Relaxed point defects in Ba3TaAs3O (Pnma)

Each is one defect in a periodic cell, named by the atoms that it adds and removes. Nearby atoms may have rearranged, and its site needn't be the most stable one. Unless it was free, the lattice is the bulk crystal's, which may come from another functional.

K in place of one Ba atom (As24Ba23KO8Ta8, charge -1), loosely relaxed in r2SCAN+rVV10:
64
Lattice="6.7468 -11.1126 0 -6.7468 -11.1126 0 0 0 -13.4978" pbc="T T T"
Ta -4.459 -13.928 -12.873
Ta 2.286 -13.854 -12.878
O -2.592 -13.917 -12.781
O 4.153 -13.864 -12.783
As 1.599 -15.983 -11.873
As -5.152 -11.802 -11.87
As 1.602 -11.688 -11.909
As 1.602 -4.983 -11.91
Ba 1.554 -8.336 -11.76
K 1.558 -19.449 -11.747
Ba -1.695 -16.19 -11.743
Ba -1.736 -11.619 -11.745
Ba 5.052 -11.591 -11.744
As -1.774 -8.334 -11.719
As 4.924 -8.335 -11.724
Ba -1.736 -5.05 -11.748
As 1.558 -19.45 -8.505
Ba 1.641 -16.192 -8.524
Ba -5.1 -11.595 -8.526
Ba 1.648 -11.628 -8.539
Ba -1.85 -8.334 -8.523
As 1.559 -8.335 -8.54
Ba 4.942 -8.329 -8.513
Ba 1.653 -5.041 -8.54
As -1.786 -16.056 -8.353
As -1.776 -11.727 -8.356
As -1.781 -4.937 -8.357
As 4.968 -11.72 -8.348
O 0.765 -13.899 -7.48
O 0.766 -2.771 -7.48
Ta -1.097 -13.894 -7.382
Ta -1.096 -2.775 -7.382
Ta 1.093 -19.445 -6.1
Ta 1.086 -8.336 -6.132
O -0.775 -19.445 -6.022
O -0.779 -8.334 -6.044
As 1.763 -10.503 -5.16
As 1.763 -6.17 -5.16
As 1.76 -17.277 -5.105
As -4.993 -10.506 -5.108
Ba -1.659 -17.178 -4.978
Ba -4.904 -13.881 -5.012
As -1.546 -13.886 -4.968
Ba 1.839 -13.906 -5.012
Ba -1.675 -10.598 -4.985
Ba 5.087 -10.597 -4.973
Ba -1.676 -6.071 -4.984
As -1.547 -2.778 -4.968
As -4.914 -13.898 -1.799
As 1.833 -13.88 -1.804
Ba 1.708 -10.595 -1.778
Ba 1.707 -6.077 -1.778
Ba 1.704 -17.192 -1.687
Ba -1.524 -13.892 -1.74
Ba -5.045 -10.591 -1.685
Ba -1.527 -2.778 -1.74
As -1.619 -17.275 -1.615
As -1.602 -10.512 -1.616
As 5.13 -10.509 -1.612
As -1.607 -6.157 -1.616
O -4.109 -8.335 -0.757
O 2.609 -8.336 -0.736
Ta -2.265 -8.335 -0.625
Ta 4.473 -8.335 -0.628

K in place of one Ba atom (As24Ba23KO8Ta8, charge +1), loosely relaxed in r2SCAN+rVV10:
64
Lattice="6.7468 -11.1126 0 -6.7468 -11.1126 0 0 0 -13.4978" pbc="T T T"
Ta -4.486 -14.109 -12.878
Ta 2.287 -14.082 -12.831
O -2.621 -14.045 -12.728
O 4.126 -13.987 -12.714
K 0.878 -20.029 -12.446
As 1.621 -16.377 -11.961
As 1.613 -5.187 -11.963
As -5.281 -12.069 -11.785
As 1.456 -11.993 -11.835
Ba 1.314 -8.471 -11.825
Ba -1.735 -16.335 -11.731
Ba -1.652 -5.112 -11.663
Ba -1.897 -11.773 -11.592
Ba 4.913 -11.718 -11.591
As -2.189 -8.401 -11.621
As 4.594 -8.448 -11.615
As -4.152 -7.171 -10.665
As 1.383 -8.214 -8.579
Ba 1.638 -4.863 -8.591
Ba 1.663 -16.07 -8.472
Ba 1.618 -11.501 -8.475
Ba -5.161 -11.324 -8.482
Ba 4.726 -8.214 -8.452
As -1.758 -15.942 -8.349
Ba -1.981 -8.157 -8.333
As -1.753 -4.72 -8.292
As -1.837 -11.608 -8.238
As 4.948 -11.515 -8.24
O 0.774 -13.775 -7.456
O 0.807 -2.54 -7.484
Ta -1.087 -13.786 -7.333
Ta -1.052 -2.575 -7.315
O -0.686 -19.348 -6.116
Ta 1.074 -8.224 -6.137
O -0.782 -8.213 -5.951
Ta 1.141 -19.359 -5.893
As 1.886 -17.128 -5.25
As 1.828 -6.065 -5.237
As -4.889 -10.435 -5.096
As 1.81 -10.355 -5.12
Ba -1.621 -17.083 -4.99
Ba -4.824 -13.832 -5.038
Ba 1.906 -13.775 -4.998
Ba -1.588 -5.896 -4.95
As -1.467 -13.809 -4.903
Ba -1.597 -10.505 -4.867
Ba 5.124 -10.457 -4.867
As -1.464 -2.614 -4.89
Ba 1.68 -17.332 -1.902
Ba 1.704 -6.214 -1.86
As -4.876 -14.066 -1.814
As 1.854 -14.065 -1.751
Ba -5.017 -10.822 -1.787
Ba -1.518 -14.003 -1.683
Ba 1.741 -10.785 -1.744
Ba -1.482 -2.847 -1.67
As -1.626 -17.437 -1.572
As -1.612 -6.269 -1.547
As -1.536 -10.583 -1.412
As 5.161 -10.601 -1.443
O -4.186 -8.483 -0.979
O 2.497 -8.483 -0.759
Ta -2.387 -8.424 -0.641
Ta 4.349 -8.447 -0.559

K in place of one Ba atom (As24Ba23KO8Ta8, atomic moments summing to 0.4 μB), relaxed in r2SCAN+rVV10:
64
Lattice="6.7468 -11.1126 0 -6.7468 -11.1126 0 0 0 -13.4978" pbc="T T T"
Ta -4.475 -13.881 -12.89
Ta 2.27 -13.87 -12.936
O -2.614 -13.886 -12.766
O 4.132 -13.879 -12.789
As 1.551 -16.025 -11.995
As 1.566 -11.717 -11.953
As -5.163 -11.711 -11.928
As 1.56 -4.924 -11.92
Ba 1.516 -8.331 -11.771
Ba 1.524 -19.408 -11.745
Ba -1.736 -16.139 -11.669
Ba -1.735 -11.611 -11.718
Ba 5.012 -11.612 -11.733
As -1.836 -8.322 -11.695
As 4.913 -8.322 -11.7
Ba -1.779 -5.024 -11.676
K 1.616 -16.16 -8.563
Ba -5.095 -11.655 -8.556
Ba 1.652 -11.67 -8.565
As 1.564 -19.463 -8.508
As 1.551 -8.364 -8.548
Ba -1.852 -8.31 -8.472
Ba 4.905 -8.322 -8.475
Ba 1.61 -5.077 -8.537
As 4.977 -11.732 -8.36
As -1.845 -16.053 -8.317
As -1.784 -11.715 -8.34
As -1.804 -4.938 -8.314
O 0.743 -13.861 -7.48
O 0.768 -2.788 -7.477
Ta -1.1 -13.898 -7.378
Ta -1.095 -2.786 -7.37
Ta 1.094 -19.483 -6.114
Ta 1.105 -8.364 -6.134
O -0.771 -19.465 -6.025
O -0.758 -8.351 -6.027
As -4.98 -10.539 -5.151
As 1.771 -10.534 -5.169
As 1.805 -17.374 -5.064
Ba 1.878 -13.962 -5.112
As 1.798 -6.215 -5.138
Ba -1.645 -17.185 -4.981
Ba -4.868 -13.935 -5.043
Ba -1.642 -10.619 -4.98
Ba 5.076 -10.622 -4.986
Ba -1.619 -6.074 -4.97
As -1.514 -13.899 -4.947
As -1.518 -2.79 -4.948
As 1.87 -13.869 -1.86
As -4.883 -13.88 -1.813
Ba -5.019 -10.594 -1.771
Ba 1.727 -10.583 -1.813
Ba 1.729 -6.057 -1.772
Ba 1.73 -17.161 -1.745
Ba -1.49 -13.885 -1.718
Ba -1.496 -2.772 -1.731
As -1.592 -17.274 -1.595
As -1.592 -10.483 -1.596
As 5.16 -10.48 -1.604
As -1.59 -6.161 -1.582
O -4.138 -8.328 -0.709
O 2.613 -8.326 -0.724
Ta -2.275 -8.324 -0.614
Ta 4.476 -8.323 -0.62

Na in place of one Ba atom (As24Ba23NaO8Ta8, charge -1), relaxed in r2SCAN+rVV10:
64
Lattice="6.7468 -11.1126 0 -6.7468 -11.1126 0 0 0 -13.4978" pbc="T T T"
Ta -4.46 -13.915 -12.87
Ta 2.286 -13.869 -12.871
O -2.594 -13.912 -12.783
O 4.152 -13.87 -12.783
As 1.617 -16.018 -11.881
As -5.138 -11.77 -11.881
As 1.605 -11.699 -11.9
As 1.607 -4.975 -11.904
Ba -1.679 -16.192 -11.762
Ba 5.063 -11.588 -11.762
As 5.043 -8.335 -11.776
Ba -1.73 -11.62 -11.73
Na -5.026 -8.329 -11.716
As -1.776 -8.335 -11.675
Ba 1.578 -8.338 -11.747
Ba -1.73 -5.051 -11.734
As 1.548 -19.445 -8.586
Ba 4.956 -8.328 -8.561
Ba 1.64 -16.188 -8.544
Ba -5.103 -11.594 -8.544
Ba 1.648 -11.628 -8.529
Ba -1.861 -8.333 -8.496
As 1.566 -8.337 -8.528
Ba 1.652 -5.044 -8.53
As -1.789 -16.052 -8.367
As 4.967 -11.723 -8.365
As -1.78 -11.728 -8.345
As -1.78 -4.938 -8.348
O 0.765 -13.901 -7.48
O 0.767 -2.769 -7.482
Ta -1.098 -13.896 -7.383
Ta -1.096 -2.773 -7.385
Ta 1.092 -19.446 -6.165
O -0.775 -19.446 -6.067
Ta 1.085 -8.334 -6.119
O -0.78 -8.333 -6.026
As 1.759 -6.165 -5.15
As 1.765 -17.297 -5.136
As -4.991 -10.486 -5.133
As 1.757 -10.503 -5.146
Ba -1.657 -17.187 -5.001
Ba -4.909 -13.868 -5.011
As -1.548 -13.894 -4.967
Ba 1.836 -13.918 -5.008
Ba -1.678 -10.598 -4.966
Ba 5.088 -10.59 -4.998
Ba -1.677 -6.068 -4.967
As -1.55 -2.769 -4.971
As -4.926 -13.89 -1.793
As 1.821 -13.893 -1.794
Ba 1.693 -10.596 -1.764
Ba 1.696 -6.079 -1.769
As -1.641 -17.267 -1.65
Ba 1.671 -17.211 -1.666
Ba -1.536 -13.885 -1.744
Ba -5.077 -10.571 -1.662
Ba -1.542 -2.786 -1.746
As -1.64 -10.495 -1.581
As 5.104 -10.518 -1.65
As -1.641 -6.177 -1.589
O 2.618 -8.336 -0.721
Ta 4.486 -8.334 -0.658
O -4.165 -8.335 -0.645
Ta -2.314 -8.334 -0.567

Na in place of one Ba atom (As24Ba23NaO8Ta8, charge +1), loosely relaxed in r2SCAN+rVV10:
64
Lattice="6.7468 -11.1126 0 -6.7468 -11.1126 0 0 0 -13.4978" pbc="T T T"
Ta -4.501 -13.996 -12.867
Ta 2.285 -14.002 -12.821
O -2.636 -13.955 -12.736
O 4.128 -13.923 -12.732
Na 0.94 -20.029 -12.411
As 1.635 -16.25 -11.856
As -5.245 -11.868 -11.88
As 1.489 -11.875 -11.869
As 1.607 -5.074 -11.918
Ba 1.424 -8.401 -11.79
Ba -1.725 -16.248 -11.728
Ba 4.963 -11.648 -11.662
As 4.823 -8.384 -11.681
Ba -1.858 -11.688 -11.634
As -2.088 -8.321 -11.588
Ba -1.664 -5.04 -11.631
As -4.223 -7.255 -10.796
As 1.424 -8.284 -8.559
Ba 1.627 -11.581 -8.49
Ba -5.158 -11.412 -8.515
Ba 4.779 -8.275 -8.503
Ba 1.646 -4.948 -8.536
Ba 1.661 -16.194 -8.417
As -1.76 -16.027 -8.337
As -1.83 -11.682 -8.275
As 4.954 -11.602 -8.295
Ba -1.995 -8.207 -8.339
As -1.76 -4.823 -8.27
O 0.769 -13.856 -7.46
O 0.793 -2.619 -7.489
Ta -1.092 -13.857 -7.35
Ta -1.065 -2.654 -7.334
O -0.681 -19.403 -6.159
Ta 1.07 -8.285 -6.123
O -0.787 -8.274 -5.958
Ta 1.14 -19.415 -5.902
As 1.859 -17.208 -5.154
As 1.805 -6.131 -5.183
As -4.903 -10.51 -5.15
As 1.786 -10.432 -5.129
Ba -1.635 -17.148 -4.983
Ba -4.853 -13.882 -5.027
Ba 1.88 -13.837 -4.986
As -1.497 -13.868 -4.924
Ba -1.618 -10.568 -4.902
Ba 5.107 -10.523 -4.94
Ba -1.61 -5.973 -4.913
As -1.487 -2.677 -4.913
Ba 1.631 -17.286 -1.767
As -4.904 -14.007 -1.795
Ba -5.043 -10.746 -1.814
Ba 1.678 -6.161 -1.798
As 1.832 -14.002 -1.741
Ba -1.539 -13.945 -1.698
Ba 1.734 -10.705 -1.743
Ba -1.512 -2.817 -1.694
As -1.66 -17.338 -1.595
As -1.572 -10.51 -1.451
As 5.152 -10.548 -1.536
As -1.676 -6.236 -1.504
O -4.266 -8.467 -0.796
O 2.555 -8.418 -0.721
Ta -2.44 -8.391 -0.587
Ta 4.418 -8.387 -0.601

Na in place of one Ba atom (As24Ba23NaO8Ta8, atomic moments summing to 0.4 μB), relaxed in r2SCAN+rVV10:
64
Lattice="6.7468 -11.1126 0 -6.7468 -11.1126 0 0 0 -13.4978" pbc="T T T"
Ta -4.475 -13.853 -12.901
Ta 2.269 -13.844 -12.935
O -2.615 -13.867 -12.768
O 4.131 -13.858 -12.779
As 1.572 -11.675 -11.98
As 1.532 -15.969 -11.928
As -5.158 -11.679 -11.942
As 1.531 -4.883 -11.92
Ba 1.501 -8.306 -11.786
Ba 1.512 -19.364 -11.745
Ba -1.736 -11.587 -11.735
Ba 5.022 -11.588 -11.743
As -1.85 -8.299 -11.688
As 4.896 -8.304 -11.701
Ba -1.749 -16.117 -11.649
Ba -1.825 -4.999 -11.629
Ba 1.668 -11.743 -8.589
Ba -5.095 -11.64 -8.562
As 1.53 -8.399 -8.565
As 1.556 -19.388 -8.528
Ba -1.872 -8.316 -8.466
Ba 4.897 -8.337 -8.476
Ba 1.58 -5.106 -8.544
Na 1.477 -16.217 -8.373
As -1.761 -11.788 -8.357
As 4.99 -11.731 -8.362
As -1.858 -16.113 -8.306
As -1.926 -4.918 -8.274
O 0.795 -14.004 -7.537
O 0.765 -2.806 -7.503
Ta -1.053 -13.972 -7.402
Ta -1.098 -2.788 -7.366
Ta 1.103 -19.468 -6.129
Ta 1.103 -8.391 -6.148
O -0.762 -19.465 -6.027
O -0.759 -8.373 -6.028
As 1.791 -10.56 -5.195
As -4.951 -10.535 -5.191
As 1.797 -6.238 -5.152
As 1.811 -17.373 -5.053
Ba 1.922 -13.987 -5.138
Ba -4.838 -13.942 -5.068
Ba -1.64 -17.205 -4.961
As -1.461 -13.93 -4.969
Ba -1.614 -10.661 -5.004
Ba 5.101 -10.624 -4.99
Ba -1.616 -6.088 -4.958
As -1.478 -2.783 -4.937
As 1.879 -13.855 -1.863
As -4.871 -13.861 -1.83
Ba -5.008 -10.569 -1.793
Ba 1.736 -10.564 -1.838
Ba 1.729 -6.033 -1.772
Ba 1.729 -17.136 -1.732
Ba -1.485 -13.867 -1.727
Ba -1.481 -2.756 -1.72
As -1.59 -17.248 -1.582
As 5.168 -10.451 -1.615
As -1.582 -10.449 -1.611
As -1.59 -6.135 -1.567
O -4.14 -8.304 -0.711
O 2.609 -8.306 -0.737
Ta -2.277 -8.301 -0.61
Ta 4.471 -8.301 -0.622

Sn in place of one As atom (As23Ba24O8SnTa8, charge +1, atomic moments summing to 0.9 μB), loosely relaxed in r2SCAN+rVV10:
64
Lattice="6.7468 -11.1126 0 -6.7468 -11.1126 0 0 0 -13.4978" pbc="T T T"
Ta -4.475 -13.896 -12.877
Ta 2.271 -13.884 -12.876
O -2.614 -13.891 -12.775
O 4.132 -13.887 -12.775
Ba 1.477 -19.449 -11.958
As 1.588 -16.064 -11.933
As -5.159 -11.718 -11.931
As 1.585 -11.732 -11.884
As 1.59 -4.939 -11.886
Ba -1.727 -11.611 -11.756
As -1.863 -8.33 -11.753
Ba 1.522 -8.335 -11.771
Ba -1.727 -5.051 -11.753
Ba -1.734 -16.157 -11.717
Ba 5.016 -11.621 -11.718
As 4.895 -8.334 -11.652
Sn 1.59 -19.447 -8.558
Ba 1.67 -15.992 -8.603
Ba -5.078 -11.791 -8.604
Ba 1.653 -11.604 -8.524
Ba -1.691 -8.332 -8.549
As 1.564 -8.336 -8.538
Ba 1.652 -5.067 -8.524
As -1.786 -11.704 -8.357
Ba 4.8 -8.332 -8.417
As -1.793 -4.962 -8.358
As -1.762 -16.05 -8.329
As 4.984 -11.729 -8.329
O 0.752 -13.848 -7.463
O 0.75 -2.822 -7.464
Ta -1.112 -13.867 -7.368
Ta -1.115 -2.802 -7.367
Ta 1.121 -8.335 -6.112
O -0.738 -8.334 -6.045
O -0.829 -19.446 -5.903
Ta 1.017 -19.448 -5.849
As 1.777 -17.243 -5.159
As -4.972 -10.542 -5.163
As 1.768 -10.502 -5.142
As 1.774 -6.17 -5.141
Ba -4.921 -13.931 -4.997
As -1.562 -13.86 -4.957
Ba 1.827 -13.856 -4.996
Ba -1.649 -10.584 -4.982
Ba -1.648 -6.082 -4.982
As -1.563 -2.807 -4.955
Ba -1.699 -17.123 -4.931
Ba 5.047 -10.656 -4.932
Ba 1.744 -17.144 -1.792
As -4.909 -13.908 -1.796
As 1.841 -13.87 -1.796
Ba -5.002 -10.636 -1.793
Ba 1.731 -10.595 -1.753
Ba 1.731 -6.071 -1.753
Ba -1.521 -13.89 -1.728
Ba -1.52 -2.774 -1.727
As -1.568 -17.288 -1.564
As -1.574 -10.508 -1.627
As 5.179 -10.49 -1.568
As -1.581 -6.155 -1.623
O -4.117 -8.335 -0.822
Ta -2.256 -8.334 -0.682
O 2.625 -8.334 -0.707
Ta 4.485 -8.333 -0.589

Sn in place of one As atom (As23Ba24O8SnTa8, charge +3), loosely relaxed in r2SCAN+rVV10:
64
Lattice="6.7468 -11.1126 0 -6.7468 -11.1126 0 0 0 -13.4978" pbc="T T T"
Ta 2.526 -14.497 -12.885
Ta -4.466 -13.861 -12.938
O -2.619 -13.751 -12.755
O 4.133 -13.569 -12.717
Sn -2.759 -5.836 -12.555
Ba 1.237 -19.603 -11.95
As -5.477 -11.846 -11.922
Ba 1.265 -7.994 -11.866
As 1.684 -4.881 -11.904
Ba -1.657 -15.97 -11.678
Ba 4.676 -11.255 -11.745
As -2.147 -8.271 -11.723
As 4.654 -8.098 -11.683
Ba -1.815 -11.603 -11.598
As 0.975 -13.548 -11.314
Ba -0.992 -3.43 -10.86
As 1.412 -19.385 -8.715
Ba 1.66 -16.058 -8.62
As 1.411 -8.349 -8.644
Ba -5.151 -11.574 -8.509
Ba 1.589 -11.627 -8.487
Ba 4.785 -8.286 -8.476
As 4.918 -11.831 -8.433
Ba -1.976 -8.254 -8.441
Ba 1.711 -5.07 -8.395
As -1.761 -16.031 -8.325
As -1.831 -11.691 -8.275
As -1.796 -4.941 -8.124
O 0.755 -2.763 -7.451
O 0.759 -13.87 -7.429
Ta -1.102 -13.867 -7.331
Ta -1.101 -2.763 -7.223
Ta 1.067 -19.394 -6.267
Ta 1.052 -8.34 -6.194
O -0.786 -19.401 -6.081
O -0.801 -8.32 -6.027
As 1.809 -17.239 -5.339
As -4.969 -10.417 -5.25
As 1.778 -10.493 -5.214
As 1.776 -6.202 -5.192
Ba -1.657 -17.146 -5.004
Ba -4.826 -13.856 -5.049
Ba 1.875 -13.898 -5
Ba -1.667 -10.596 -4.98
Ba 5.106 -10.54 -4.994
Ba -1.64 -6.034 -4.953
As -1.497 -13.874 -4.906
As -1.494 -2.708 -4.813
Ba 1.612 -17.406 -2.094
As -4.834 -13.937 -1.854
Ba -5.106 -10.738 -1.935
Ba 1.774 -10.609 -1.938
Ba 1.709 -6.023 -1.866
As 1.891 -14.065 -1.686
Ba -1.448 -13.91 -1.683
As -1.626 -17.226 -1.57
Ba -1.419 -2.723 -1.613
As -1.521 -10.556 -1.499
As 5.123 -10.397 -1.541
As -1.676 -6.246 -1.533
O -4.29 -8.518 -0.909
O 2.485 -8.31 -0.788
Ta -2.444 -8.468 -0.689
Ta 4.348 -8.239 -0.618

Sn in place of one As atom (As23Ba24O8SnTa8, charge +2, atomic moments summing to 0.4 μB), loosely relaxed in r2SCAN+rVV10:
64
Lattice="6.7468 -11.1126 0 -6.7468 -11.1126 0 0 0 -13.4978" pbc="T T T"
Ta 2.375 -13.657 -13
Ta -4.483 -13.881 -12.911
O -2.631 -13.907 -12.76
O 4.208 -13.814 -12.794
Sn 1.439 -16.047 -11.941
As -5.154 -11.744 -11.907
As 1.595 -11.64 -11.915
As 1.527 -4.919 -11.94
Ba 1.464 -19.578 -11.807
Ba 1.453 -8.3 -11.802
Ba -1.741 -11.618 -11.726
Ba 5.076 -11.591 -11.652
As 4.847 -8.353 -11.674
As -1.906 -8.302 -11.682
Ba -1.694 -5.01 -11.716
Ba -1.964 -16.212 -11.635
As 1.504 -19.487 -8.562
As 1.512 -8.338 -8.57
Ba -5.09 -11.654 -8.527
Ba 1.651 -11.628 -8.535
Ba -1.879 -8.335 -8.468
Ba 1.62 -5.059 -8.52
Ba 1.635 -16.214 -8.436
Ba 4.858 -8.345 -8.442
As -1.813 -4.931 -8.37
As -1.791 -16.065 -8.316
As -1.776 -11.738 -8.348
As 4.966 -11.728 -8.314
O 0.763 -13.904 -7.48
O 0.757 -2.797 -7.479
Ta -1.096 -13.894 -7.359
Ta -1.103 -2.785 -7.369
Ta 1.102 -8.344 -6.152
Ta 1.094 -19.474 -6.147
O -0.764 -19.457 -6.011
O -0.756 -8.341 -6.028
As 1.807 -17.292 -5.219
As -4.956 -10.512 -5.166
As 1.799 -10.507 -5.191
As 1.802 -6.19 -5.168
Ba 1.886 -13.876 -5.072
Ba -4.864 -13.909 -5.046
Ba -1.633 -10.608 -4.968
Ba 5.114 -10.612 -4.958
Ba -1.617 -6.071 -4.979
As -1.522 -2.789 -4.953
Ba -1.639 -17.19 -4.94
As -1.51 -13.899 -4.941
Ba 1.781 -17.239 -1.945
As 1.861 -13.889 -1.851
Ba 1.734 -10.54 -1.851
As -4.864 -13.889 -1.832
Ba -4.99 -10.613 -1.805
Ba 1.748 -6.055 -1.804
Ba -1.431 -2.778 -1.756
Ba -1.494 -13.888 -1.702
As -1.561 -10.472 -1.578
As 5.174 -10.489 -1.56
As -1.579 -6.16 -1.574
As -1.507 -17.275 -1.515
O -4.145 -8.33 -0.755
O 2.616 -8.314 -0.746
Ta -2.285 -8.321 -0.606
Ta 4.475 -8.333 -0.593

Sn in place of one As atom (As47Ba48O16SnTa16, charge -1), relaxed in r2SCAN+rVV10:
128
Lattice="13.4936 11.1126 0 13.4936 -11.1126 0 0 11.1126 -13.4978" pbc="T T T"
Ta 8.997 8.347 -12.878
Ta 22.522 8.332 -12.877
Ta 15.808 8.494 -12.933
Ta 15.765 19.456 -12.878
O 4.135 8.345 -12.772
O 10.854 8.323 -12.753
O 17.677 8.419 -12.801
O 10.892 19.438 -12.768
As 15.136 10.66 -11.951
As 8.283 6.19 -11.912
Sn 14.981 6.214 -11.857
As 21.831 6.177 -11.903
As 1.593 10.496 -11.895
As 8.348 10.521 -11.91
As 21.845 10.493 -11.902
As 15.074 17.305 -11.898
Ba 15 2.758 -11.767
Ba 8.264 13.898 -11.772
Ba 15.014 13.918 -11.776
Ba 21.748 13.884 -11.775
As 11.625 2.747 -11.694
As 18.406 2.785 -11.702
Ba 11.644 6.025 -11.661
Ba 5.003 6.081 -11.706
Ba 18.498 6.115 -11.729
Ba 5.03 10.611 -11.722
Ba 11.829 10.56 -11.722
Ba 25.267 10.589 -11.706
Ba 18.537 10.652 -11.717
As 11.653 13.87 -11.693
As 18.406 13.927 -11.692
Ba 11.761 17.165 -11.712
Ba 15.141 10.569 -8.583
As 15.023 13.876 -8.556
Ba 15.143 -0.519 -8.513
As 8.276 2.78 -8.549
Ba 11.643 2.773 -8.462
As 15.02 2.756 -8.523
Ba 18.381 2.793 -8.481
As 21.772 2.78 -8.549
Ba 1.639 6.056 -8.519
Ba 8.375 6.059 -8.522
Ba 21.889 6.066 -8.524
Ba 8.395 10.606 -8.535
Ba 21.895 10.607 -8.52
Ba 11.642 13.883 -8.475
Ba 18.375 13.887 -8.47
Ba 15.139 6.047 -8.431
As 11.708 -0.622 -8.324
As 4.954 6.177 -8.333
As 11.675 6.17 -8.273
As 18.47 6.176 -8.32
As 25.198 6.169 -8.33
As 4.964 10.504 -8.344
As 11.702 10.497 -8.33
As 18.462 10.497 -8.326
O 14.248 -2.787 -7.476
O 7.509 8.337 -7.481
O 21.015 8.338 -7.464
Ta 5.646 8.342 -7.374
O 14.241 8.34 -7.449
Ta 19.151 8.337 -7.355
Ta 12.387 -2.784 -7.35
Ta 12.379 8.34 -7.343
Ta 7.844 2.777 -6.128
Ta 14.586 2.763 -6.108
Ta 21.336 2.777 -6.13
Ta 14.595 13.883 -6.137
O 5.98 2.779 -6.024
O 12.721 2.768 -6.005
O 19.473 2.779 -6.026
O 12.731 13.887 -6.028
As 8.529 0.618 -5.156
As 15.273 0.598 -5.159
As 22.017 0.613 -5.163
As 1.789 4.93 -5.166
As 8.525 4.936 -5.15
As 22.022 4.935 -5.152
As 15.273 11.721 -5.165
As 15.273 4.923 -5.127
Ba 8.614 -2.78 -5.018
Ba 15.36 -2.785 -5.031
Ba 5.094 0.51 -4.967
Ba 11.846 0.493 -4.957
Ba 18.581 0.51 -4.976
Ba 18.589 5.046 -4.961
Ba 25.348 5.042 -4.962
Ba 5.095 5.051 -4.97
As 5.229 8.337 -4.956
Ba 8.612 8.332 -5.034
Ba 15.352 8.343 -5.021
Ba 11.841 11.625 -4.963
As 11.972 -2.788 -4.923
Ba 11.841 5.043 -4.948
As 11.968 8.34 -4.92
As 18.717 8.334 -4.936
As 15.384 -2.718 -1.866
Ba 15.224 -6.031 -1.768
As 8.611 -2.771 -1.807
Ba 1.719 0.522 -1.782
Ba 8.467 0.512 -1.775
Ba 15.222 0.55 -1.793
Ba 21.968 0.497 -1.786
Ba 8.474 5.045 -1.77
Ba 21.961 5.048 -1.771
Ba 15.218 5.063 -1.77
As 8.597 8.33 -1.8
As 15.338 8.346 -1.801
Ba 5.245 -2.77 -1.712
Ba 12.051 -2.825 -1.653
Ba 18.73 -2.76 -1.737
Ba 11.983 8.331 -1.712
As 11.891 -6.202 -1.588
As 5.148 0.617 -1.588
As 11.896 0.608 -1.591
As 25.391 0.597 -1.586
As 18.671 0.655 -1.6
As 5.165 4.941 -1.606
As 11.904 4.936 -1.571
As 18.648 4.969 -1.586
O 16.106 -8.332 -0.731
O 9.358 2.775 -0.718
O 16.116 2.81 -0.725
O 22.834 2.765 -0.724
Ta 11.205 -8.357 -0.618
Ta 4.473 2.787 -0.621
Ta 11.222 2.767 -0.613
Ta 17.977 2.805 -0.617
